Relaxed surfaces of Ti15NbCuPb7O40 (Cm)

Miller indices refer to the conventional cell with roughly a = 10.2 Å, b = 15.0 Å, c = 11.6 Å, beta = 90.0°. A slab's termination, or an adsorbate's site, needn't be the most stable one. Unless it was free, the lattice is the bulk crystal's, which may come from another functional.

A (100) slab (3 Cu, 3 Nb, 120 O, 21 Pb and 45 Ti atoms), relaxed in r2SCAN with the first 88 atoms held:
192
Lattice="11.6664 0 0 0 14.9246 0 0 0 31.2675" pbc="T T F"
Pb 8.754 0 12.454
Pb 8.854 3.854 12.472
Pb 8.854 11.07 12.472
O 1.376 0 12.749
O 4.52 3.697 12.742
O 4.52 11.228 12.742
O 4.476 0 12.782
O 1.434 3.68 12.765
O 4.57 7.462 12.779
O 1.434 11.245 12.765
O 1.3 7.462 12.862
Cu 7.158 7.462 12.941
O 7.156 5.632 13.32
O 7.156 9.293 13.32
O 7.21 1.739 13.43
O 10.358 1.917 13.409
O 10.449 5.43 13.361
O 10.449 9.495 13.361
O 10.358 13.008 13.409
O 7.21 13.186 13.43
Pb 2.984 1.891 13.655
Pb 3.015 5.558 13.749
Pb 3.015 9.367 13.749
Pb 2.984 13.034 13.655
Ti 10.603 5.594 15.034
Ti 10.603 9.331 15.034
Ti 7.019 1.854 15.109
Ti 10.548 1.888 15.094
Ti 7.016 5.632 15.061
Ti 7.016 9.292 15.061
Ti 10.548 13.037 15.094
Ti 7.019 13.07 15.109
O 2.977 3.743 15.438
O 2.977 11.182 15.438
O 2.947 0 15.51
O 0.942 5.595 15.528
O 5.007 5.619 15.516
O 2.974 7.462 15.458
O 0.942 9.329 15.528
O 5.007 9.306 15.516
O 10.882 0 15.567
O 0.92 1.879 15.588
O 5.008 1.859 15.566
O 6.709 3.76 15.588
O 10.889 7.462 15.595
O 6.709 11.165 15.588
O 0.92 13.045 15.588
O 5.008 13.066 15.566
O 8.796 1.966 15.729
O 10.877 3.746 15.727
O 8.793 5.587 15.679
O 8.793 9.338 15.679
O 10.877 11.179 15.727
O 8.796 12.959 15.729
O 6.745 0 15.781
O 6.746 7.462 15.816
Ti 4.795 0 16.143
Ti 4.786 3.737 16.108
Ti 1.166 7.462 16.122
Ti 4.786 11.188 16.108
Nb 1.134 0 16.172
Ti 1.169 3.771 16.15
Ti 4.77 7.462 16.159
Ti 1.169 11.153 16.15
Pb 8.887 3.608 17.536
Pb 8.788 7.462 17.518
Pb 8.887 11.317 17.536
O 4.603 0 17.843
O 1.468 3.783 17.829
O 4.554 3.765 17.806
O 1.409 7.462 17.814
O 4.509 7.462 17.847
O 1.468 11.142 17.829
O 4.554 11.159 17.806
O 1.334 0 17.927
Cu 7.191 0 18.005
O 7.19 1.83 18.384
O 10.483 2.033 18.426
O 10.483 12.892 18.426
O 7.19 13.094 18.384
O 10.392 5.545 18.473
O 7.244 5.724 18.494
O 7.244 9.201 18.494
O 10.392 9.379 18.473
Pb 3.018 5.572 18.719
Pb 3.018 9.353 18.719
Pb 3.048 1.904 18.813
Pb 3.048 13.02 18.813
Pb 8.918 3.509 7.438
Pb 8.918 11.416 7.438
Pb 8.636 7.462 7.54
Cu 7.41 0 8.108
O 7.314 1.834 8.289
O 10.109 5.37 8.348
O 10.109 9.555 8.348
O 7.314 13.091 8.289
O 10.353 2.17 8.353
O 7.276 5.872 8.401
O 7.276 9.053 8.401
O 10.353 12.754 8.353
Ti 7 1.869 10.066
Ti 10.57 1.888 10.061
Ti 6.992 5.642 10.115
Ti 10.477 5.554 10.059
Ti 6.992 9.283 10.115
Ti 10.477 9.37 10.059
Ti 10.57 13.036 10.061
Ti 7 13.055 10.066
O 10.838 7.462 10.268
O 6.737 3.742 10.441
O 6.737 11.182 10.441
O 2.948 0 10.475
O 10.798 0 10.461
O 0.8 1.872 10.549
O 5.099 1.855 10.542
O 2.942 3.744 10.452
O 2.9 7.462 10.49
O 2.942 11.181 10.452
O 0.8 13.052 10.549
O 5.099 13.069 10.542
O 0.769 5.587 10.585
O 5.069 5.619 10.558
O 0.769 9.338 10.585
O 5.069 9.305 10.558
O 6.783 0 10.673
O 8.769 1.892 10.742
O 10.779 3.733 10.698
O 10.779 11.191 10.698
O 8.769 13.033 10.742
O 8.766 5.572 10.775
O 6.749 7.462 10.79
O 8.766 9.352 10.775
Ti 1.2 0 11.035
Ti 4.678 3.724 11.013
Ti 4.678 11.2 11.013
Ti 4.683 0 11.067
Ti 1.203 3.7 11.065
Nb 1.14 7.462 11.079
Ti 4.705 7.462 11.064
Ti 1.203 11.224 11.065
Ti 7.101 1.812 20.132
Ti 10.583 1.871 20.1
Ti 7.101 13.113 20.132
Ti 10.583 13.053 20.1
Ti 7.093 5.6 20.177
Ti 10.54 5.555 20.162
Ti 7.093 9.324 20.177
Ti 10.54 9.37 20.162
O 2.997 0 20.512
O 3.015 3.735 20.507
O 3.009 7.462 20.543
O 3.015 11.19 20.507
O 11.025 0 20.605
O 6.655 3.697 20.619
O 6.655 11.227 20.619
O 4.973 1.844 20.682
O 1.035 1.868 20.702
O 8.825 1.895 20.67
O 11.014 3.721 20.732
O 1.003 5.587 20.719
O 10.969 7.462 20.686
O 1.003 9.337 20.719
O 11.014 11.204 20.732
O 8.825 13.03 20.67
O 1.035 13.056 20.702
O 4.973 13.081 20.682
O 4.999 5.596 20.766
O 8.825 5.566 20.777
O 6.69 7.462 20.787
O 4.999 9.329 20.766
O 8.825 9.358 20.777
O 6.677 0 20.865
Ti 1.205 0 21.147
Ti 4.787 0 21.213
Ti 1.215 3.695 21.184
Ti 4.816 3.717 21.162
Nb 1.21 7.462 21.212
Ti 4.846 7.462 21.217
Ti 1.215 11.23 21.184
Ti 4.816 11.208 21.162
O 1.563 0 22.918
O 1.624 3.715 22.929
O 4.454 3.709 22.93
O 1.624 11.21 22.929
O 4.454 11.216 22.93
O 4.37 0 22.958
O 1.55 7.462 23
O 4.426 7.462 22.961
Pb 2.957 1.824 23.688
Pb 3.146 5.494 23.694
Pb 3.146 9.431 23.694
Pb 2.957 13.101 23.688

A (010) slab (2 Cu, 2 Nb, 80 O, 14 Pb and 30 Ti atoms), relaxed in r2SCAN:
128
Lattice="10.1287 0 0 0.0771 11.6661 0 0 0 29.6929" pbc="T T F"
O 7.314 2.978 7.155
O 7.419 6.453 7.429
O 7.635 11.137 7.379
Ti 8.059 1.255 7.581
O 9.717 4.578 7.636
Ti 8.017 4.685 7.567
Pb 4.793 8.715 7.614
O 9.736 1.474 7.693
O 2.815 8.716 8.746
Pb 0.785 3.1 8.897
O 5.39 10.369 8.928
Ti 7.118 10.603 9.081
Ti 7.128 6.983 9.184
O 5.326 7.2 9.22
O 7.659 8.764 9.173
O 2.622 0.596 9.256
O 7.386 1.026 9.32
O 7.413 4.855 9.345
O 2.561 5.168 9.317
Pb 5.712 2.984 9.439
Ti 2.178 10.431 9.428
Ti 2.168 6.999 9.474
O 0.517 10.306 9.461
O 0.511 7.196 9.608
O 9.876 4.299 10.944
Nb 3.116 1.038 11.048
O 4.878 1.283 11.04
Pb 9.516 8.781 11.011
O 7.666 10.863 11.045
Ti 8.106 1.119 11.147
O 9.793 1.384 11.14
O 2.519 2.879 11.068
O 7.367 2.932 11.114
O 4.813 4.521 11.055
Ti 8.207 4.683 11.119
Ti 3.103 4.756 11.084
O 7.877 6.654 11.05
Cu 5.019 7.161 11.077
O 2.837 6.813 11.224
O 2.686 10.684 11.216
Pb 0.627 2.891 12.859
O 7.639 4.934 12.945
Ti 7.16 6.957 12.898
O 0.372 7.143 12.914
O 5.424 7.092 12.895
Ti 7.106 10.549 12.93
O 2.522 0.849 12.972
O 7.516 0.898 12.982
O 2.526 4.962 12.957
O 7.734 8.739 12.996
Pb 5.725 2.947 13.138
Ti 2.048 6.963 13.052
O 0.39 10.344 13.066
O 5.438 10.406 13.109
Ti 2.081 10.49 13.081
O 2.667 8.731 13.213
Ti 8.151 1.108 14.821
O 9.834 1.395 14.794
O 7.451 2.915 14.834
O 4.78 4.474 14.844
O 9.844 4.474 14.849
Ti 3.086 4.712 14.842
O 7.635 6.623 14.781
Pb 4.553 8.81 14.76
O 7.796 10.837 14.79
Ti 3.086 1.108 14.872
O 4.77 1.395 14.899
O 2.387 2.915 14.858
Ti 8.15 4.712 14.851
O 2.57 6.623 14.912
Pb 9.617 8.81 14.932
O 2.732 10.837 14.903
O 7.732 8.731 16.48
Pb 0.661 2.947 16.555
Ti 7.112 6.963 16.641
O 5.455 10.344 16.627
O 0.373 10.406 16.584
Ti 7.146 10.49 16.612
O 7.586 0.849 16.721
O 2.452 0.898 16.711
O 2.575 4.934 16.748
O 7.59 4.962 16.736
O 2.669 8.739 16.697
Pb 5.692 2.891 16.834
Ti 2.095 6.957 16.794
O 0.36 7.092 16.798
O 5.436 7.143 16.778
Ti 2.041 10.549 16.763
Ti 3.042 1.119 18.545
O 7.901 6.813 18.469
O 7.751 10.684 18.477
Nb 8.181 1.038 18.644
O 4.729 1.384 18.553
O 2.303 2.932 18.579
O 7.584 2.879 18.625
O 9.878 4.521 18.638
Ti 3.143 4.683 18.573
Ti 8.167 4.756 18.609
O 2.813 6.654 18.643
Cu 10.084 7.161 18.616
O 2.602 10.863 18.648
O 9.942 1.283 18.653
O 4.811 4.299 18.749
Pb 4.452 8.781 18.682
O 5.576 7.196 20.085
Ti 7.232 6.999 20.219
O 5.581 10.306 20.232
Pb 0.647 2.984 20.254
O 2.348 4.855 20.348
Ti 7.242 10.431 20.265
O 7.687 0.596 20.437
O 2.322 1.026 20.373
O 7.626 5.168 20.376
Ti 2.064 6.983 20.509
O 0.262 7.2 20.473
O 2.595 8.764 20.52
Ti 2.054 10.603 20.612
Pb 5.85 3.1 20.796
O 0.325 10.369 20.765
O 7.879 8.716 20.947
O 4.672 1.474 22
Ti 2.995 1.255 22.112
O 4.653 4.578 22.057
Ti 2.953 4.685 22.126
Pb 9.857 8.715 22.079
O 2.355 6.453 22.264
O 2.57 11.137 22.314
O 2.25 2.978 22.538

A (110) slab (2 Cu, 2 Nb, 80 O, 14 Pb and 30 Ti atoms), relaxed in r2SCAN with the first 78 atoms held:
128
Lattice="9.0185 0 0 0.0433 11.6663 0 0 0 34.1513" pbc="T T F"
O 8.871 4.537 12.136
O 8.906 1.267 12.205
O 4.418 2.927 12.247
Cu 8.972 7.125 12.27
O 4.501 6.659 12.381
O 4.607 10.827 12.489
Ti 4.805 4.735 12.799
Ti 4.787 1.117 12.853
Ti 2.657 6.972 12.996
Ti 2.687 10.56 12.953
O 2.928 0.898 13.362
O 2.917 4.963 13.366
O 3.049 8.749 13.483
O 7.67 7.128 13.611
O 7.538 10.421 13.759
Pb 5.729 8.833 13.907
Pb 7.835 2.986 14.008
O 5.721 1.413 14.248
O 5.735 4.499 14.22
O 1.351 2.936 14.353
O 1.458 10.85 14.466
O 1.566 6.707 14.649
Ti 1.717 1.126 14.902
Ti 1.751 4.73 14.933
Ti 8.647 6.984 15.052
Ti 8.614 10.571 15.051
O 8.884 4.974 15.436
O 8.857 0.909 15.459
O 8.964 8.76 15.589
O 4.658 10.341 15.771
O 4.51 7.194 15.889
Pb 4.747 2.967 15.989
Pb 2.53 8.745 16.057
O 2.668 1.366 16.302
O 2.698 4.466 16.329
O 7.28 2.95 16.424
O 7.393 6.682 16.539
O 7.475 10.85 16.662
Ti 7.697 1.14 16.998
Ti 7.659 4.758 16.983
Ti 5.549 6.998 17.213
Ti 5.581 10.527 17.181
O 5.815 0.898 17.595
O 5.801 4.986 17.589
O 5.995 8.774 17.663
O 1.633 7.204 17.841
O 1.485 10.353 17.924
Pb 1.618 2.978 18.113
Pb 8.369 8.856 18.236
O 8.651 1.436 18.381
O 8.635 4.522 18.372
O 4.224 2.931 18.586
O 4.285 10.866 18.633
O 4.39 6.729 18.81
Nb 4.589 1.117 19.134
Ti 4.586 4.778 19.11
Ti 2.48 7.01 19.296
Ti 2.456 10.539 19.302
O 2.705 0.91 19.705
O 2.725 4.998 19.676
O 7.368 7.162 19.936
O 2.742 8.786 19.871
O 7.571 10.455 19.857
Pb 7.655 3.02 20.25
O 5.54 4.582 20.516
O 5.575 1.313 20.586
O 1.087 2.973 20.628
Cu 5.641 7.171 20.651
O 1.17 6.705 20.762
O 1.276 10.873 20.869
Ti 1.457 1.163 21.233
Ti 1.475 4.781 21.18
Ti 8.375 10.606 21.334
Ti 8.345 7.018 21.377
O 8.615 0.944 21.743
O 8.605 5.008 21.746
O 8.736 8.795 21.864
O 4.339 7.174 21.992
Pb 5.632 8.715 7.647
O 7.337 7.241 7.821
O 7.366 10.188 7.776
Ti 8.564 7.028 8.993
O 0.525 8.714 9.008
Ti 8.568 10.37 8.974
O 0.019 0.481 9.243
O 8.986 5.261 9.241
O 4.928 7.233 9.46
O 4.859 10.223 9.488
Pb 2.68 8.747 9.973
O 7.696 2.874 10.238
O 7.605 10.597 10.521
O 7.677 6.91 10.619
Nb 7.928 1.077 10.715
Ti 7.907 4.694 10.68
Ti 5.764 6.979 10.939
Ti 5.746 10.477 10.946
O 6.061 0.787 11.327
O 6.091 5.038 11.319
O 1.938 10.367 11.433
O 1.698 7.159 11.527
O 5.921 8.738 11.572
Pb 1.854 2.988 11.994
O 4.105 10.536 22.171
Pb 4.586 3.054 22.285
Pb 2.607 8.834 22.267
O 7.107 2.982 22.563
O 2.279 1.485 22.703
O 2.289 4.509 22.673
O 7.071 10.993 22.817
O 7.215 6.668 23.028
Ti 7.422 1.201 23.23
Ti 7.483 4.743 23.278
Ti 5.351 7.103 23.493
Ti 5.231 10.657 23.486
O 5.584 4.769 23.636
O 5.537 1.215 23.671
O 5.449 8.86 23.883
Pb 1.467 2.975 24.339
O 8.338 1.499 24.665
O 8.414 4.397 24.687
O 4.335 6.495 24.974
O 4.268 11.239 25.044
O 3.792 3.04 25.134
Ti 4.693 1.296 25.314
Ti 4.74 4.741 25.286
O 5.991 4.498 26.435
O 5.93 1.496 26.496
Pb 7.622 2.941 26.591

A (201) slab (3 Cu, 3 Nb, 120 O, 21 Pb and 45 Ti atoms), relaxed in r2SCAN with the first 68 atoms held:
192
Lattice="14.9246 0 0 7.4623 12.6874 0 0 0 28.2417" pbc="T T F"
O 3.716 2.167 11.538
O 11.208 2.167 11.538
O 13.058 3.834 12.047
O 16.792 3.834 12.047
O 5.583 3.79 12.092
O 9.342 3.79 12.092
Cu 14.925 10.566 12.156
Pb 7.462 12.224 12.346
Pb 11.317 12.308 12.402
Pb 18.533 12.308 12.402
O 13.094 10.413 12.502
O 16.755 10.413 12.502
O 9.201 10.419 12.625
O 20.648 10.419 12.625
Ti 3.691 3.793 12.707
Nb 7.462 3.753 12.714
Ti 11.233 3.793 12.707
Ti 14.925 3.802 12.681
O 3.72 5.736 12.776
O 7.462 5.679 12.83
O 11.205 5.736 12.776
O 14.925 5.725 12.794
O 5.604 7.547 13.704
O 9.321 7.547 13.704
O 13.081 7.565 13.658
O 16.768 7.565 13.658
O 1.917 0.626 13.862
O 13.008 0.626 13.862
O 5.43 0.728 13.855
O 9.495 0.728 13.855
Ti 13.094 9.589 14.043
Ti 16.755 9.589 14.043
Ti 7.462 7.121 14.149
Ti 11.199 7.127 14.113
Ti 18.65 7.127 14.113
Ti 9.317 9.573 14.088
Ti 20.533 9.573 14.088
Ti 14.925 7.092 14.153
O 14.925 3.35 14.329
O 7.462 3.236 14.402
O 3.68 3.397 14.366
O 11.245 3.397 14.366
O 11.222 9.098 14.403
O 18.627 9.098 14.403
O 14.925 9.04 14.628
O 7.462 9.054 14.594
O 13.049 10.972 15.319
O 16.8 10.972 15.319
O 9.428 10.955 15.366
O 20.421 10.955 15.366
Ti 1.888 0.127 15.483
Ti 13.037 0.127 15.483
Ti 5.594 0.202 15.45
Ti 9.331 0.202 15.45
O 3.697 6.236 15.577
O 11.228 6.236 15.577
O 14.925 6.179 15.596
O 7.462 6.267 15.63
Pb 13.034 4.463 15.801
Pb 16.815 4.463 15.801
Pb 5.558 4.454 15.899
Pb 9.367 4.454 15.899
O 14.925 0.245 16.049
O 7.462 0.24 16.079
O 3.746 0.176 16.195
O 11.179 0.176 16.195
O 5.595 1.843 16.703
O 9.329 1.843 16.703
O 13.089 5.551 7.414
O 16.761 5.551 7.414
O 5.589 5.633 7.495
O 9.335 5.633 7.495
Pb 7.462 1.498 7.714
Pb 3.505 1.788 7.747
Pb 11.42 1.788 7.747
Cu 14.925 0.149 7.769
O 9.298 12.675 7.895
O 20.551 12.675 7.895
Nb 14.925 5.905 7.966
Ti 3.784 6.007 7.973
Ti 7.462 5.99 8.019
Ti 11.141 6.007 7.973
O 13.331 12.6 7.988
O 16.518 12.6 7.988
O 11.196 7.815 8.06
O 14.925 7.751 8.112
O 18.653 7.815 8.06
O 7.462 7.79 8.16
O 9.314 9.745 9.045
O 13.081 9.712 9.041
O 16.769 9.712 9.041
O 20.535 9.745 9.045
O 5.386 2.461 9.117
O 9.538 2.461 9.117
O 2.129 2.657 9.194
O 12.796 2.657 9.194
Ti 11.192 9.173 9.299
Ti 18.657 9.173 9.299
Ti 7.462 9.16 9.392
Ti 14.925 9.154 9.371
Ti 13.114 11.63 9.433
Ti 16.736 11.63 9.433
Ti 9.335 11.658 9.389
Ti 20.514 11.658 9.389
O 3.742 5.554 9.649
O 11.182 5.554 9.649
O 11.202 11.276 9.629
O 18.647 11.276 9.629
O 14.925 5.41 9.684
O 7.462 5.48 9.685
O 14.925 11.149 9.948
O 7.462 11.228 9.869
O 1.892 0.309 10.745
O 13.032 0.309 10.745
O 5.549 0.289 10.781
O 9.376 0.289 10.781
Ti 5.552 2.119 10.812
Ti 9.373 2.119 10.812
Ti 1.88 2.191 10.836
Ti 13.045 2.191 10.836
O 11.177 8.306 10.782
O 18.672 8.306 10.782
O 7.462 8.277 10.861
O 14.925 8.311 10.86
Pb 5.574 6.538 11.039
Pb 9.35 6.538 11.039
Pb 13.003 6.513 11.142
Pb 16.846 6.513 11.142
O 7.462 2.313 11.255
O 14.925 2.246 11.378
O 1.883 1.784 16.796
O 13.042 1.784 16.796
Cu 7.462 8.44 16.855
Pb 14.925 10.17 17.132
O 5.636 8.276 17.197
O 9.289 8.276 17.197
Pb 11.063 10.286 17.177
Pb 18.787 10.286 17.177
Ti 3.772 1.794 17.338
Ti 7.462 1.815 17.277
Ti 11.153 1.794 17.338
Nb 14.925 1.761 17.374
O 3.731 3.701 17.405
O 7.462 3.693 17.396
O 11.194 3.701 17.405
O 14.925 3.666 17.446
O 13.163 8.322 17.407
O 16.686 8.322 17.407
O 5.619 5.381 18.399
O 9.306 5.381 18.399
O 13.06 5.367 18.501
O 16.79 5.367 18.501
O 13.04 11.237 18.475
O 16.81 11.237 18.475
O 9.469 11.466 18.455
O 20.38 11.466 18.455
Ti 3.744 5.046 18.811
Ti 7.462 5.01 18.838
Ti 11.181 5.046 18.811
Ti 5.645 7.567 18.795
Ti 9.279 7.567 18.795
Ti 14.925 5.06 18.877
Ti 13.057 7.545 18.905
Ti 16.792 7.545 18.905
O 7.462 1.447 19.01
O 14.925 1.427 19.144
O 3.806 1.504 19.071
O 11.119 1.504 19.071
O 11.152 6.934 19.116
O 18.697 6.934 19.116
O 7.462 6.876 19.305
O 14.925 6.896 19.288
O 5.553 9.012 19.857
O 9.371 9.012 19.857
O 13.037 8.934 20.074
O 16.812 8.934 20.074
Ti 9.325 10.852 20.057
Ti 20.524 10.852 20.057
O 7.462 3.897 20.231
Ti 13.047 10.767 20.156
Ti 16.803 10.767 20.156
O 3.742 3.985 20.255
O 11.183 3.985 20.255
O 14.925 3.951 20.284
Pb 5.65 2.246 20.382
Pb 9.275 2.246 20.382
Pb 1.958 2.459 20.463
Pb 12.967 2.459 20.463
O 7.462 11.194 20.569
O 11.206 11.168 20.663
O 14.925 11.163 20.652
O 18.643 11.168 20.663
